Relaxed structures: Fm-3m MgS(100) on I4/mmm Ba2ZrS4(001)

2 cells of MgS(100) on 1 of Ba2ZrS4(001), with [010] along [010]; the film is strained by −4.3% and −4.3% in the plane and +2.9% along its normal. The learned potential PET-MAD placed the film on the substrate, for up to three pairs of terminations. DFT then relaxed up to 6 Å on each side of the interface, with the rest of the substrate held and the rest of the film rigid, and the same atoms of each slab alone.

The interface (6 Ba, 14 Mg, 26 S and 3 Zr atoms), relaxed in r2SCAN+rVV10:
49
Lattice="4.9585 0 0 0 4.9585 0 0 0 53.76" pbc="T T F"
S 4.952 4.953 6.914
Ba 2.486 2.478 7.349
S 0.006 2.477 9.488
Zr 0.003 4.956 9.452
S 2.48 4.956 9.487
Ba 2.479 2.479 11.724
S 0 0 12.067
S 2.479 2.479 14.79
Ba 0 0 15.133
S 2.479 0 17.369
S 0 2.479 17.369
Zr 2.479 2.479 17.369
Ba 0 0 19.606
S 2.479 2.479 19.948
S 0 0 22.672
Ba 2.479 2.479 23.015
S 0.007 2.478 25.254
Zr 0.006 4.956 25.25
S 2.482 4.957 25.253
Ba 2.513 2.474 27.513
S 4.942 0.002 27.785
Mg 4.921 0.003 30.324
S 2.44 0.003 30.667
S 4.911 2.482 30.666
Mg 2.432 2.482 31.134
Mg 2.438 0.003 33.441
Mg 4.914 2.482 33.439
S 4.917 0.002 33.453
S 2.435 2.482 33.541
S 2.437 0.002 36.144
Mg 4.916 0.002 36.144
Mg 2.437 2.482 36.144
S 4.916 2.482 36.144
Mg 2.437 0.002 38.809
S 4.916 0.002 38.809
S 2.437 2.482 38.809
Mg 4.916 2.482 38.809
S 2.437 0.002 41.475
Mg 4.916 0.002 41.475
Mg 2.437 2.482 41.475
S 4.916 2.482 41.475
S 4.915 0 44.104
S 2.436 2.479 44.104
Mg 2.436 0.001 44.205
Mg 4.915 2.48 44.205
Mg 2.438 2.479 46.659
Mg 4.917 4.958 46.659
S 4.918 2.478 46.873
S 2.439 4.957 46.873

The strained slab of Fm-3m MgS(100) alone (14 Mg and 14 S atoms), relaxed in r2SCAN+rVV10:
28
Lattice="4.9585 0 0 0 4.9585 0 0 0 30.24" pbc="T T F"
S 2.437 0.002 7.046
S 4.916 2.481 7.046
Mg 4.916 0.002 7.258
Mg 2.436 2.481 7.258
Mg 2.437 0.002 9.735
Mg 4.916 2.481 9.735
S 4.916 0.002 9.809
S 2.437 2.481 9.809
S 2.437 0.003 12.454
Mg 4.916 0.003 12.454
Mg 2.437 2.483 12.454
S 4.916 2.483 12.454
Mg 2.437 0.003 15.12
S 4.916 0.003 15.12
S 2.437 2.483 15.12
Mg 4.916 2.483 15.12
S 2.437 0.003 17.785
Mg 4.916 0.003 17.785
Mg 2.437 2.483 17.785
S 4.916 2.483 17.785
S 4.916 0.001 20.414
S 2.436 2.481 20.414
Mg 2.436 0.002 20.515
Mg 4.915 2.481 20.515
Mg 4.917 0.001 22.97
Mg 2.438 2.48 22.97
S 2.439 0 23.183
S 4.919 2.479 23.183
